Relaxed crystal structures

Sr23MoSi7PO8 (Pm), relaxed in r2SCAN+rVV10:
{"group": "Pm", "cell": {"a": 9.965, "b": 9.855, "c": 10.101, "beta": 89.86}, "sites": [["Mo", "1a", 0.0151, 0, -0.0666], ["Sr", "1a", 0.5253, 0, 0.4816], ["Sr", "1a", 0.4425, 0, 1.0281], ["Sr", "1a", 0.9709, 0, 0.5315], ["Sr", "1b", 0.9686, 0.5, 1.0273], ["Sr", "1b", 0.482, 0.5, 0.5341], ["Sr", "1b", 0.5309, 0.5, -0.0155], ["Sr", "1b", 0.0311, 0.5, 0.4522], ["Sr", "2c", 0.4749, 0.2756, 0.2508], ["Sr", "2c", 0.9711, 0.2781, 0.7437], ["Sr", "2c", 0.7531, 0.2012, 0.0256], ["Sr", "2c", 0.2501, 0.2241, 0.5273], ["Sr", "2c", 0.5325, 0.2258, 0.7531], ["Sr", "2c", 0.0348, 0.1935, 0.2329], ["Sr", "2c", 0.2436, 0.2754, 0.9581], ["Sr", "2c", 0.7543, 0.2762, 0.4647], ["P", "1a", 0.2747, 0, 0.2952], ["Si", "1a", 0.2383, 0, 0.7636], ["Si", "1a", 0.7523, 0, 0.2731], ["Si", "1a", 0.7671, 0, 0.768], ["Si", "1b", 0.7375, 0.5, 0.2389], ["Si", "1b", 0.2354, 0.5, 0.7342], ["Si", "1b", 0.2428, 0.5, 0.2205], ["Si", "1b", 0.7385, 0.5, 0.7418], ["O", "2c", -0.0003, 0.2319, -0.0127], ["O", "2c", 0.5013, 0.2506, 0.5026], ["O", "2c", 0.4945, 0.2437, 0.0016], ["O", "2c", 0.0032, 0.2473, 0.4894]]}

Sr24MoSi7O8 (Pm), relaxed in r2SCAN+rVV10:
{"group": "Pm", "cell": {"a": 10.092, "b": 10.098, "c": 10.103, "beta": 89.9}, "sites": [["Sr", "1a", 0.0314, 0, 0.0245], ["Sr", "1a", 0.546, 0, 0.5277], ["Sr", "1a", 0.4946, 0, 0.9908], ["Sr", "1a", 0.9815, 0, 0.4923], ["Sr", "1b", 0.9853, 0.5, 0.9891], ["Sr", "1b", 0.4801, 0.5, 0.5023], ["Sr", "1b", 0.5377, 0.5, 0.0282], ["Sr", "1b", 0.0421, 0.5, 0.542], ["Sr", "2c", 0.5011, 0.2425, 0.2638], ["Sr", "2c", 0.9898, 0.2275, 0.763], ["Sr", "2c", 0.764, 0.2249, 0.0358], ["Sr", "2c", 0.2639, 0.2244, 0.5408], ["Sr", "2c", 0.5384, 0.2685, 0.7636], ["Sr", "2c", 0.0318, 0.2783, 0.2637], ["Sr", "2c", 0.2635, 0.2747, 0.992], ["Sr", "2c", 0.7642, 0.2837, 0.4935], ["Mo", "1a", 0.262, 0, 0.2672], ["Si", "1a", 0.2566, 0, 0.7712], ["Si", "1a", 0.7556, 0, 0.2667], ["Si", "1a", 0.7601, 0, 0.7717], ["Si", "1b", 0.7676, 0.5, 0.255], ["Si", "1b", 0.2723, 0.5, 0.7599], ["Si", "1b", 0.2694, 0.5, 0.2565], ["Si", "1b", 0.7679, 0.5, 0.7545], ["O", "2c", 0.0109, 0.2522, 0.0113], ["O", "2c", 0.5161, 0.2526, 0.5157], ["O", "2c", 0.5167, 0.252, 0.0115], ["O", "2c", 0.0118, 0.2524, 0.5155]]}

Sr24MoSi7O8 (Pm), relaxed in r2SCANh:
{"group": "Pm", "cell": {"a": 10.16, "b": 10.155, "c": 10.146, "beta": 90.15}, "sites": [["Sr", "1a", 0.0314, 0, 0.0245], ["Sr", "1a", 0.5447, 0, 0.5341], ["Sr", "1a", 0.4886, 0, 0.981], ["Sr", "1a", 0.9773, 0, 0.4856], ["Sr", "1b", 0.9747, 0.5, 0.9849], ["Sr", "1b", 0.4705, 0.5, 0.4948], ["Sr", "1b", 0.5332, 0.5, 0.0402], ["Sr", "1b", 0.0378, 0.5, 0.5498], ["Sr", "2c", 0.4933, 0.2338, 0.2631], ["Sr", "2c", 0.9792, 0.2217, 0.7614], ["Sr", "2c", 0.7603, 0.2202, 0.0411], ["Sr", "2c", 0.2605, 0.2225, 0.5454], ["Sr", "2c", 0.5414, 0.2795, 0.763], ["Sr", "2c", 0.0341, 0.2838, 0.2625], ["Sr", "2c", 0.2593, 0.2773, 0.9855], ["Sr", "2c", 0.7603, 0.2869, 0.4859], ["Mo", "1a", 0.2555, 0, 0.2675], ["Si", "1a", 0.2455, 0, 0.7716], ["Si", "1a", 0.7447, 0, 0.2697], ["Si", "1a", 0.7527, 0, 0.7749], ["Si", "1b", 0.7722, 0.5, 0.2489], ["Si", "1b", 0.2761, 0.5, 0.7551], ["Si", "1b", 0.2703, 0.5, 0.2478], ["Si", "1b", 0.7708, 0.5, 0.7444], ["O", "2c", 0.006, 0.2524, 0.0093], ["O", "2c", 0.5128, 0.2537, 0.5152], ["O", "2c", 0.5139, 0.2527, 0.0101], ["O", "2c", 0.0079, 0.2529, 0.5145]]}

Sr24YSi7O8 (Pm), relaxed in r2SCAN+rVV10:
{"group": "Pm", "cell": {"a": 10.124, "b": 10.152, "c": 10.151, "beta": 90.04}, "sites": [["Sr", "1a", 0.0314, 0, 0.0245], ["Sr", "1a", 0.555, 0, 0.5243], ["Sr", "1a", 0.5067, 0, 0.9965], ["Sr", "1a", 0.9846, 0, 0.4891], ["Sr", "1b", 0.9927, 0.5, 0.9846], ["Sr", "1b", 0.4853, 0.5, 0.516], ["Sr", "1b", 0.5459, 0.5, 0.0147], ["Sr", "1b", 0.0476, 0.5, 0.5472], ["Sr", "2c", 0.5137, 0.2593, 0.2649], ["Sr", "2c", 0.9958, 0.225, 0.7641], ["Sr", "2c", 0.7704, 0.2277, 0.0357], ["Sr", "2c", 0.2691, 0.2269, 0.545], ["Sr", "2c", 0.5448, 0.2598, 0.7649], ["Sr", "2c", 0.0338, 0.2852, 0.2647], ["Sr", "2c", 0.27, 0.2756, 0.9933], ["Sr", "2c", 0.7701, 0.2865, 0.498], ["Y", "1a", 0.2729, 0, 0.2662], ["Si", "1a", 0.2633, 0, 0.7782], ["Si", "1a", 0.7525, 0, 0.2643], ["Si", "1a", 0.7663, 0, 0.7739], ["Si", "1b", 0.77, 0.5, 0.2554], ["Si", "1b", 0.2768, 0.5, 0.7633], ["Si", "1b", 0.2757, 0.5, 0.2626], ["Si", "1b", 0.7709, 0.5, 0.7556], ["O", "2c", 0.0151, 0.2545, 0.0108], ["O", "2c", 0.5237, 0.2545, 0.5194], ["O", "2c", 0.5257, 0.2549, 0.0103], ["O", "2c", 0.015, 0.2547, 0.5188]]}

Sr24TcSi7O8 (Pm), relaxed in r2SCAN+rVV10:
{"group": "Pm", "cell": {"a": 10.052, "b": 10.043, "c": 10.039, "beta": 89.86}, "sites": [["Sr", "1a", 0.0314, 0, 0.0245], ["Sr", "1a", 0.5181, 0, 0.5152], ["Sr", "1a", 0.4652, 0, 0.9522], ["Sr", "1a", 0.9818, 0, 0.4406], ["Sr", "1b", 0.9596, 0.5, 0.9524], ["Sr", "1b", 0.472, 0.5, 0.4585], ["Sr", "1b", 0.52, 0.5, 0.0197], ["Sr", "1b", 0.0104, 0.5, 0.5233], ["Sr", "2c", 0.4666, 0.2176, 0.236], ["Sr", "2c", 0.9682, 0.2119, 0.7357], ["Sr", "2c", 0.7437, 0.2186, 0.0101], ["Sr", "2c", 0.2441, 0.2298, 0.5122], ["Sr", "2c", 0.5197, 0.2811, 0.7365], ["Sr", "2c", 0.0159, 0.289, 0.2341], ["Sr", "2c", 0.2428, 0.2808, 0.9588], ["Sr", "2c", 0.7439, 0.271, 0.4607], ["Tc", "1a", 0.2384, 0, 0.2363], ["Si", "1a", 0.232, 0, 0.7394], ["Si", "1a", 0.7294, 0, 0.2442], ["Si", "1a", 0.7322, 0, 0.7475], ["Si", "1b", 0.7539, 0.5, 0.2312], ["Si", "1b", 0.2549, 0.5, 0.7264], ["Si", "1b", 0.2533, 0.5, 0.2263], ["Si", "1b", 0.7487, 0.5, 0.7228], ["O", "2c", -0.0076, 0.2517, -0.0156], ["O", "2c", 0.4942, 0.251, 0.4867], ["O", "2c", 0.4941, 0.2506, -0.0147], ["O", "2c", -0.0062, 0.25, 0.4852]]}

Sr24RuSi8O7 (P-1), relaxed in r2SCAN+rVV10:
{"group": "P-1", "cell": {"a": 10.194, "b": 10.157, "c": 10.15, "alpha": 88.06, "beta": 89.06, "gamma": 91.56}, "sites": [["Ru", "1a", 0, 0, 0], ["O", "1b", 0, 0, 0.5], ["O", "1c", 0, 0.5, 0], ["O", "1d", 0.5, 0, 0], ["O", "1e", 0.5, 0.5, 0], ["O", "1f", 0.5, 0, 0.5], ["O", "1g", 0, 0.5, 0.5], ["O", "1h", 0.5, 0.5, 0.5], ["Sr", "2i", 0.0436, 0.2626, 0.0631], ["Sr", "2i", 0.5289, 0.2497, 0.5107], ["Sr", "2i", 0.4585, 0.2476, 0.9719], ["Sr", "2i", 0.9813, 0.2514, 0.4578], ["Sr", "2i", 0.4591, 0.0213, 0.2525], ["Sr", "2i", 0.9336, 0.0439, 0.737], ["Sr", "2i", 0.7384, 0.0617, 0.044], ["Sr", "2i", 0.2464, 0.0262, 0.5488], ["Sr", "2i", 0.4738, 0.475, 0.2503], ["Sr", "2i", 0.9783, 0.4498, 0.7522], ["Sr", "2i", 0.7486, 0.4646, 0.0208], ["Sr", "2i", 0.2497, 0.4758, 0.5221], ["Si", "2i", 0.254, 0.2511, 0.2872], ["Si", "2i", 0.2073, 0.2271, 0.7825], ["Si", "2i", 0.7361, 0.2706, 0.2668], ["Si", "2i", 0.7169, 0.2633, 0.7574]]}

Sr24MoSi7O7N (P1), relaxed in r2SCAN+rVV10:
{"group": "P1", "cell": {"a": 10.076, "b": 10.127, "c": 10.126, "alpha": 89.99, "beta": 90.13, "gamma": 89.79}, "sites": [["Sr", "1a", 0.0314, 0, 0.0245], ["Sr", "1a", 0.5345, -0.0016, 0.531], ["Sr", "1a", 0.488, -0.001, 0.9933], ["Sr", "1a", 0.9744, -0.0016, 0.5033], ["Sr", "1a", 0.9725, 0.4937, 0.9935], ["Sr", "1a", 0.4784, 0.4982, 0.51], ["Sr", "1a", 0.5362, 0.4971, 0.0256], ["Sr", "1a", 0.0297, 0.4966, 0.5459], ["Sr", "1a", 0.4918, 0.248, 0.2663], ["Sr", "1a", 0.9767, 0.2263, 0.7715], ["Sr", "1a", 0.7611, 0.2168, 0.0483], ["Sr", "1a", 0.2556, 0.2275, 0.5504], ["Sr", "1a", 0.5362, 0.2637, 0.7683], ["Sr", "1a", 0.0297, 0.2801, 0.2655], ["Sr", "1a", 0.2545, 0.2787, 0.9897], ["Sr", "1a", 0.7577, 0.2789, 0.4948], ["Sr", "1a", 0.4969, 0.7505, 0.2665], ["Sr", "1a", 0.9853, 0.7655, 0.7685], ["Sr", "1a", 0.7578, 0.7753, 0.0361], ["Sr", "1a", 0.2553, 0.7666, 0.5413], ["Sr", "1a", 0.5261, 0.7333, 0.7669], ["Sr", "1a", 0.0182, 0.7179, 0.2672], ["Sr", "1a", 0.256, 0.7172, 0.9975], ["Sr", "1a", 0.7556, 0.7188, 0.5015], ["Mo", "1a", 0.2528, -0.0031, 0.2697], ["Si", "1a", 0.2542, -0.006, 0.7709], ["Si", "1a", 0.7459, -0.0078, 0.2766], ["Si", "1a", 0.7516, -0.0067, 0.7734], ["Si", "1a", 0.7562, 0.5, 0.2627], ["Si", "1a", 0.2661, 0.5016, 0.7598], ["Si", "1a", 0.2645, 0.5031, 0.2637], ["Si", "1a", 0.7568, 0.5, 0.7547], ["N", "1a", 0.0068, 0.2474, 0.0184], ["O", "1a", 0.5079, 0.2495, 0.5189], ["O", "1a", 0.5107, 0.2498, 0.0153], ["O", "1a", 0.005, 0.2493, 0.5199], ["O", "1a", 0.0046, 0.7451, 0.0165], ["O", "1a", 0.5061, 0.7475, 0.5177], ["O", "1a", 0.5095, 0.7461, 0.0151], ["O", "1a", 0.0039, 0.7453, 0.5197]]}

Sr24AgSi7O8 (Pm), relaxed in r2SCAN+rVV10:
{"group": "Pm", "cell": {"a": 10.063, "b": 10.067, "c": 10.063, "beta": 89.97}, "sites": [["Sr", "1a", 0.0314, 0, 0.0245], ["Sr", "1a", 0.5334, 0, 0.5266], ["Sr", "1a", 0.4787, 0, 0.9653], ["Sr", "1a", 0.9741, 0, 0.4709], ["Sr", "1b", 0.9699, 0.5, 0.9734], ["Sr", "1b", 0.47, 0.5, 0.4746], ["Sr", "1b", 0.5258, 0.5, 0.0311], ["Sr", "1b", 0.0254, 0.5, 0.533], ["Sr", "2c", 0.4781, 0.2221, 0.2496], ["Sr", "2c", 0.9759, 0.2207, 0.7501], ["Sr", "2c", 0.7513, 0.2212, 0.0247], ["Sr", "2c", 0.2513, 0.2232, 0.5269], ["Sr", "2c", 0.5268, 0.2804, 0.75], ["Sr", "2c", 0.0233, 0.2826, 0.2501], ["Sr", "2c", 0.2512, 0.2792, 0.9744], ["Sr", "2c", 0.7509, 0.2794, 0.4754], ["Ag", "1a", 0.2438, 0, 0.2612], ["Si", "1a", 0.2395, 0, 0.7565], ["Si", "1a", 0.7398, 0, 0.2566], ["Si", "1a", 0.7453, 0, 0.761], ["Si", "1b", 0.7611, 0.5, 0.2431], ["Si", "1b", 0.2625, 0.5, 0.7427], ["Si", "1b", 0.2583, 0.5, 0.2388], ["Si", "1b", 0.7583, 0.5, 0.7387], ["O", "2c", 0.0003, 0.2508, -0.0005], ["O", "2c", 0.5018, 0.2508, 0.5005], ["O", "2c", 0.5022, 0.2506, -0.001], ["O", "2c", 0.0005, 0.2507, 0.5005]]}

Sr24RhSi7O8 (Pm), relaxed in r2SCAN+rVV10:
{"group": "Pm", "cell": {"a": 9.995, "b": 10.032, "c": 10.062, "beta": 90.18}, "sites": [["Sr", "1a", 0.0314, 0, 0.0245], ["Sr", "1a", 0.5128, 0, 0.5255], ["Sr", "1a", 0.4647, 0, 0.9531], ["Sr", "1a", 0.9773, 0, 0.459], ["Sr", "1b", 0.957, 0.5, 0.969], ["Sr", "1b", 0.4657, 0.5, 0.4603], ["Sr", "1b", 0.5154, 0.5, 0.0325], ["Sr", "1b", 0.0034, 0.5, 0.5257], ["Sr", "2c", 0.4478, 0.2074, 0.2416], ["Sr", "2c", 0.9582, 0.2185, 0.7439], ["Sr", "2c", 0.7392, 0.2196, 0.0246], ["Sr", "2c", 0.2388, 0.2292, 0.5252], ["Sr", "2c", 0.5196, 0.2843, 0.7432], ["Sr", "2c", 0.0214, 0.28, 0.2433], ["Sr", "2c", 0.2398, 0.2808, 0.96], ["Sr", "2c", 0.7377, 0.2702, 0.4603], ["Rh", "1a", 0.2316, 0, 0.2544], ["Si", "1a", 0.2249, 0, 0.7478], ["Si", "1a", 0.726, 0, 0.2543], ["Si", "1a", 0.7283, 0, 0.755], ["Si", "1b", 0.7574, 0.5, 0.2379], ["Si", "1b", 0.2512, 0.5, 0.7317], ["Si", "1b", 0.2488, 0.5, 0.2289], ["Si", "1b", 0.7487, 0.5, 0.7309], ["O", "2c", -0.0098, 0.2494, -0.0063], ["O", "2c", 0.4877, 0.2493, 0.4922], ["O", "2c", 0.4892, 0.25, -0.0073], ["O", "2c", -0.0113, 0.2498, 0.4932]]}

Sr24WSi7O8 (Pm), relaxed in r2SCAN+rVV10:
{"group": "Pm", "cell": {"a": 10.083, "b": 10.088, "c": 10.091, "beta": 89.88}, "sites": [["Sr", "1a", 0.0314, 0, 0.0245], ["Sr", "1a", 0.5448, 0, 0.5263], ["Sr", "1a", 0.4929, 0, 0.9911], ["Sr", "1a", 0.9818, 0, 0.4901], ["Sr", "1b", 0.9848, 0.5, 0.9884], ["Sr", "1b", 0.4795, 0.5, 0.5009], ["Sr", "1b", 0.5367, 0.5, 0.0279], ["Sr", "1b", 0.0413, 0.5, 0.5406], ["Sr", "2c", 0.4987, 0.241, 0.2627], ["Sr", "2c", 0.9888, 0.2273, 0.7618], ["Sr", "2c", 0.7632, 0.225, 0.0349], ["Sr", "2c", 0.2631, 0.2236, 0.5388], ["Sr", "2c", 0.5376, 0.2684, 0.7624], ["Sr", "2c", 0.0326, 0.2771, 0.2625], ["Sr", "2c", 0.2627, 0.2743, 0.9907], ["Sr", "2c", 0.7634, 0.2833, 0.4916], ["W", "1a", 0.2606, 0, 0.2668], ["Si", "1a", 0.2561, 0, 0.7701], ["Si", "1a", 0.7548, 0, 0.2656], ["Si", "1a", 0.759, 0, 0.7705], ["Si", "1b", 0.7675, 0.5, 0.2538], ["Si", "1b", 0.2715, 0.5, 0.7588], ["Si", "1b", 0.2687, 0.5, 0.2552], ["Si", "1b", 0.7672, 0.5, 0.7533], ["O", "2c", 0.0105, 0.2519, 0.0103], ["O", "2c", 0.5151, 0.2523, 0.5144], ["O", "2c", 0.5155, 0.2518, 0.0106], ["O", "2c", 0.0113, 0.2521, 0.514]]}
